Relaxed surfaces of Li7Hf14N18 (C2/m)

Miller indices refer to the conventional cell with roughly a = 5.5 Å, b = 9.6 Å, c = 15.9 Å, beta = 96.7°. A slab's termination, or an adsorbate's site, needn't be the most stable one. Unless it was free, the lattice is the bulk crystal's, which may come from another functional.

A (001) slab (14 Hf, 7 Li and 18 N atoms), relaxed in r2SCAN:
39
Lattice="5.5491 0 0 -2.7747 4.8056 0 0 0 29.5672" pbc="T T F"
Li 0.001 0.002 7.398
Li 2.776 1.604 7.409
Li 0.001 3.205 7.409
N 3.699 0.002 8.398
N 0.927 1.605 8.398
N -1.848 3.204 8.398
Hf 1.842 0.002 9.559
Hf -0.92 1.596 9.559
Hf 1.855 3.213 9.559
N 0.001 0.002 10.861
N 2.776 1.603 10.901
N 0.001 3.205 10.901
Hf 3.748 0.001 12.223
Hf 0.901 1.561 12.223
Hf -1.873 3.246 12.223
N 1.869 0.001 13.484
N -0.934 1.619 13.484
N 1.84 3.188 13.484
Li 0 0 14.784
Hf 2.774 1.602 14.784
Hf 0 3.204 14.784
N 0.934 1.618 16.083
N 3.709 3.187 16.083
N 0.905 4.805 16.083
Hf 4.647 1.56 17.344
Hf 1.873 3.244 17.345
Hf -0.973 4.805 17.344
N 2.774 1.6 18.666
N -0.001 3.202 18.666
N 2.774 4.804 18.706
Hf 0.919 1.593 20.008
Hf 3.694 3.209 20.008
Hf 0.932 4.804 20.008
N 4.622 1.601 21.169
N 1.848 3.2 21.169
N -0.925 4.804 21.169
Li 2.774 1.6 22.158
Li -0.001 3.202 22.158
Li 2.773 4.804 22.169

A (001) slab with CO added as an adsorbate (1 C, 42 Hf, 21 Li, 54 N and 1 O atoms), relaxed in r2SCAN with the first 63 atoms held:
119
Lattice="-0.0003 9.6112 0 -8.3236 -4.8056 0 0 0 29.5672" pbc="T T F"
Li -8.322 -4.804 6.148
Li -5.548 0.002 6.148
Li -2.774 4.808 6.148
Li -5.548 -3.202 6.159
Li -8.323 -1.6 6.159
Li -2.774 -1.6 6.159
Li -8.323 1.604 6.159
Li -2.774 1.604 6.159
Li -5.548 3.205 6.159
N -7.397 -3.2 7.148
N -4.622 -1.601 7.148
N -7.399 0.002 7.148
N -1.85 0.002 7.148
N -4.622 1.605 7.148
N -7.397 3.204 7.148
N -1.848 3.204 7.148
N -4.625 4.808 7.148
N -1.848 6.411 7.148
Hf -6.469 -1.593 8.309
Hf -3.707 0.002 8.309
Hf -6.469 1.596 8.309
Hf -0.92 1.596 8.309
Hf -3.694 3.213 8.309
Hf -6.482 4.807 8.309
Hf -0.933 4.807 8.309
Hf -3.694 6.402 8.309
Hf -0.92 8.019 8.309
N -8.323 -4.804 9.611
N -5.548 0.002 9.611
N -2.774 4.807 9.611
N -5.548 -3.202 9.651
N -2.774 -1.6 9.651
N -8.323 1.603 9.651
N -2.774 1.603 9.651
N -5.548 3.205 9.651
N 0.001 3.205 9.651
Hf -7.422 -3.244 10.973
Hf -4.647 -1.56 10.973
Hf -7.351 0.001 10.973
Hf -1.801 0.001 10.973
Hf -4.648 1.561 10.973
Hf -7.422 3.246 10.973
Hf -1.873 3.246 10.973
Hf -4.576 4.807 10.973
Hf -1.873 6.367 10.973
N -6.483 -1.618 12.234
N -3.68 0.001 12.234
N -6.483 1.619 12.234
N -0.934 1.619 12.234
N -3.709 3.188 12.234
N -6.455 4.806 12.234
N -0.905 4.806 12.234
N -3.709 6.425 12.234
N -0.934 7.993 12.234
Hf -5.549 -3.204 13.534
Hf -2.774 -1.602 13.534
Li -5.549 0 13.534
Li 0 0 13.534
Hf -2.775 1.602 13.534
Hf -5.549 3.204 13.534
Hf 0 3.204 13.534
Li -2.775 4.806 13.534
Hf 0 6.408 13.534
N -7.389 -3.187 14.833
N -4.615 -1.617 14.836
N -7.416 0 14.836
N -1.87 0 14.833
N -4.615 1.617 14.836
N -7.389 3.187 14.833
N -1.841 3.188 14.834
N -4.642 4.806 14.834
N -1.841 6.423 14.834
Hf -6.45 -1.56 16.092
Hf -3.748 0 16.092
Hf -6.45 1.56 16.092
Hf -0.899 1.558 16.088
Hf -3.674 3.248 16.092
Hf -6.525 4.806 16.088
Hf -0.976 4.806 16.092
Hf -3.674 6.364 16.092
Hf -0.9 8.053 16.088
N -5.548 -3.204 17.415
N -2.775 -1.602 17.415
N -2.776 1.603 17.415
N -5.548 3.203 17.415
N -0.001 3.205 17.415
N 0 6.407 17.415
N -5.549 0 17.459
N 0 0 17.455
N -2.775 4.805 17.46
Hf -7.405 -3.214 18.751
Hf -4.631 -1.591 18.764
Hf -7.387 0 18.764
Hf -1.837 0 18.752
Hf -4.631 1.591 18.766
Hf -7.405 3.214 18.752
Hf -1.854 3.212 18.755
Hf -4.615 4.806 18.755
Hf -1.855 6.399 18.755
N -6.477 -1.608 19.909
N -3.693 0 19.909
N -6.477 1.607 19.909
N -0.926 1.603 19.919
N -3.701 3.201 19.924
N -6.472 4.806 19.919
N -0.922 4.805 19.924
N -3.702 6.41 19.924
N -0.926 8.008 19.919
Li -5.552 -3.201 20.899
Li -8.319 -1.603 20.899
Li -2.776 -1.598 20.899
Li 0 0 20.907
Li -8.32 1.603 20.899
Li -2.775 1.598 20.899
Li -5.553 3.202 20.899
Li -2.774 4.806 20.909
Li -5.551 -0.004 20.974
C -5.561 -0.021 23.136
O -5.562 -0.022 24.278

A (001) slab with CO added as an adsorbate (1 C, 42 Hf, 21 Li, 54 N and 1 O atoms), relaxed in r2SCAN with the first 63 atoms held:
119
Lattice="-0.0003 9.6112 0 -8.3236 -4.8056 0 0 0 29.5672" pbc="T T F"
Li -8.322 -4.804 6.148
Li -5.548 0.002 6.148
Li -2.774 4.808 6.148
Li -5.548 -3.202 6.159
Li -8.323 -1.6 6.159
Li -2.774 -1.6 6.159
Li -8.323 1.604 6.159
Li -2.774 1.604 6.159
Li -5.548 3.205 6.159
N -7.397 -3.2 7.148
N -4.622 -1.601 7.148
N -7.399 0.002 7.148
N -1.85 0.002 7.148
N -4.622 1.605 7.148
N -7.397 3.204 7.148
N -1.848 3.204 7.148
N -4.625 4.808 7.148
N -1.848 6.411 7.148
Hf -6.469 -1.593 8.309
Hf -3.707 0.002 8.309
Hf -6.469 1.596 8.309
Hf -0.92 1.596 8.309
Hf -3.694 3.213 8.309
Hf -6.482 4.807 8.309
Hf -0.933 4.807 8.309
Hf -3.694 6.402 8.309
Hf -0.92 8.019 8.309
N -8.323 -4.804 9.611
N -5.548 0.002 9.611
N -2.774 4.807 9.611
N -5.548 -3.202 9.651
N -2.774 -1.6 9.651
N -8.323 1.603 9.651
N -2.774 1.603 9.651
N -5.548 3.205 9.651
N 0.001 3.205 9.651
Hf -7.422 -3.244 10.973
Hf -4.647 -1.56 10.973
Hf -7.351 0.001 10.973
Hf -1.801 0.001 10.973
Hf -4.648 1.561 10.973
Hf -7.422 3.246 10.973
Hf -1.873 3.246 10.973
Hf -4.576 4.807 10.973
Hf -1.873 6.367 10.973
N -6.483 -1.618 12.234
N -3.68 0.001 12.234
N -6.483 1.619 12.234
N -0.934 1.619 12.234
N -3.709 3.188 12.234
N -6.455 4.806 12.234
N -0.905 4.806 12.234
N -3.709 6.425 12.234
N -0.934 7.993 12.234
Hf -5.549 -3.204 13.534
Hf -2.774 -1.602 13.534
Li -5.549 0 13.534
Li 0 0 13.534
Hf -2.775 1.602 13.534
Hf -5.549 3.204 13.534
Hf 0 3.204 13.534
Li -2.775 4.806 13.534
Hf 0 6.408 13.534
N -7.389 -3.187 14.836
N -4.615 -1.618 14.834
N -7.417 0.001 14.836
N -1.867 0 14.835
N -4.615 1.618 14.835
N -7.39 3.188 14.837
N -1.839 3.187 14.835
N -4.643 4.806 14.834
N -1.84 6.424 14.834
Hf -6.447 -1.558 16.092
Hf -3.75 0 16.091
Hf -6.448 1.559 16.093
Hf -0.9 1.559 16.093
Hf -3.675 3.248 16.09
Hf -6.523 4.805 16.092
Hf -0.975 4.807 16.091
Hf -3.673 6.364 16.086
Hf -0.9 8.051 16.092
N -5.55 -3.203 17.415
N -8.321 -1.599 17.416
N -2.776 1.603 17.414
N -5.549 3.203 17.416
N 0 6.407 17.418
N -2.774 8.007 17.415
N -5.551 0.001 17.46
N -8.322 4.804 17.458
N -2.773 4.807 17.457
Hf -1.836 -0.002 18.749
Hf -4.624 1.593 18.75
Hf -4.613 4.806 18.748
Hf -7.403 -3.214 18.762
Hf -4.628 -1.594 18.751
Hf -7.387 -0.001 18.757
Hf -7.403 3.217 18.761
Hf -1.855 3.213 18.755
Hf -1.857 6.4 18.753
N -6.475 -1.603 19.925
N -3.695 -0.001 19.915
N -6.474 1.604 19.933
N -0.931 1.608 19.889
N -3.699 3.203 19.927
N -6.468 4.802 19.912
N -0.923 4.808 19.929
N -3.702 6.408 19.925
N -0.927 8.004 19.922
Li -5.565 -3.212 20.889
Li -8.32 -1.596 20.916
Li -2.775 -1.585 20.888
Li -5.533 0.002 20.891
Li -2.76 1.574 20.903
Li -5.541 3.204 20.875
Li -2.781 4.807 20.884
Li -0.002 6.411 20.867
Li -0.021 0.019 20.972
C -0.322 1.402 22.595
O -0.322 2.485 23.027

A (001) slab with CO added as an adsorbate (1 C, 42 Hf, 21 Li, 54 N and 1 O atoms), relaxed in r2SCAN with the first 63 atoms held:
119
Lattice="-0.0003 9.6112 0 -8.3236 -4.8056 0 0 0 29.5672" pbc="T T F"
Li -8.322 -4.804 6.148
Li -5.548 0.002 6.148
Li -2.774 4.808 6.148
Li -5.548 -3.202 6.159
Li -8.323 -1.6 6.159
Li -2.774 -1.6 6.159
Li -8.323 1.604 6.159
Li -2.774 1.604 6.159
Li -5.548 3.205 6.159
N -7.397 -3.2 7.148
N -4.622 -1.601 7.148
N -7.399 0.002 7.148
N -1.85 0.002 7.148
N -4.622 1.605 7.148
N -7.397 3.204 7.148
N -1.848 3.204 7.148
N -4.625 4.808 7.148
N -1.848 6.411 7.148
Hf -6.469 -1.593 8.309
Hf -3.707 0.002 8.309
Hf -6.469 1.596 8.309
Hf -0.92 1.596 8.309
Hf -3.694 3.213 8.309
Hf -6.482 4.807 8.309
Hf -0.933 4.807 8.309
Hf -3.694 6.402 8.309
Hf -0.92 8.019 8.309
N -8.323 -4.804 9.611
N -5.548 0.002 9.611
N -2.774 4.807 9.611
N -5.548 -3.202 9.651
N -2.774 -1.6 9.651
N -8.323 1.603 9.651
N -2.774 1.603 9.651
N -5.548 3.205 9.651
N 0.001 3.205 9.651
Hf -7.422 -3.244 10.973
Hf -4.647 -1.56 10.973
Hf -7.351 0.001 10.973
Hf -1.801 0.001 10.973
Hf -4.648 1.561 10.973
Hf -7.422 3.246 10.973
Hf -1.873 3.246 10.973
Hf -4.576 4.807 10.973
Hf -1.873 6.367 10.973
N -6.483 -1.618 12.234
N -3.68 0.001 12.234
N -6.483 1.619 12.234
N -0.934 1.619 12.234
N -3.709 3.188 12.234
N -6.455 4.806 12.234
N -0.905 4.806 12.234
N -3.709 6.425 12.234
N -0.934 7.993 12.234
Hf -5.549 -3.204 13.534
Hf -2.774 -1.602 13.534
Li -5.549 0 13.534
Li 0 0 13.534
Hf -2.775 1.602 13.534
Hf -5.549 3.204 13.534
Hf 0 3.204 13.534
Li -2.775 4.806 13.534
Hf 0 6.408 13.534
N -7.389 -3.188 14.837
N -4.616 -1.617 14.833
N -7.418 0 14.835
N -1.867 0 14.834
N -4.615 1.618 14.835
N -7.39 3.189 14.837
N -1.84 3.188 14.835
N -4.643 4.806 14.838
N -1.841 6.422 14.834
Hf -6.447 -1.559 16.091
Hf -3.749 -0.001 16.087
Hf -6.448 1.559 16.09
Hf -0.9 1.558 16.092
Hf -3.676 3.247 16.092
Hf -6.524 4.805 16.093
Hf -0.976 4.807 16.092
Hf -3.674 6.368 16.092
Hf -0.901 8.053 16.09
N -5.549 -3.204 17.418
N -2.776 -1.602 17.415
N -2.774 1.604 17.416
N -5.549 3.205 17.416
N 0.001 3.201 17.415
N 0 6.41 17.414
N -5.547 -0.001 17.459
N -8.321 4.806 17.459
N -2.779 4.805 17.459
Hf -7.39 -0.003 18.75
Hf -1.841 -0.002 18.748
Hf -7.408 -3.21 18.763
Hf -4.629 -1.59 18.753
Hf -4.629 1.592 18.751
Hf -7.406 3.207 18.751
Hf -1.854 3.211 18.762
Hf -4.613 4.804 18.756
Hf -1.855 6.399 18.754
N -6.471 -1.605 19.923
N -3.696 0.001 19.927
N -6.474 1.601 19.914
N -0.924 1.6 19.913
N -3.701 3.202 19.926
N -6.473 4.806 19.932
N -0.924 4.811 19.887
N -3.702 6.411 19.93
N -0.927 8.007 19.928
Li -5.547 -3.202 20.866
Li -2.772 -1.598 20.872
Li -5.563 0.011 20.899
Li -8.307 1.574 20.907
Li -2.761 1.613 20.888
Li -5.557 3.192 20.879
Li -2.78 4.806 20.934
Li -0.004 9.603 20.887
Li -0.006 3.236 20.961
C -1.017 4.242 22.591
O -1.969 4.775 23.006
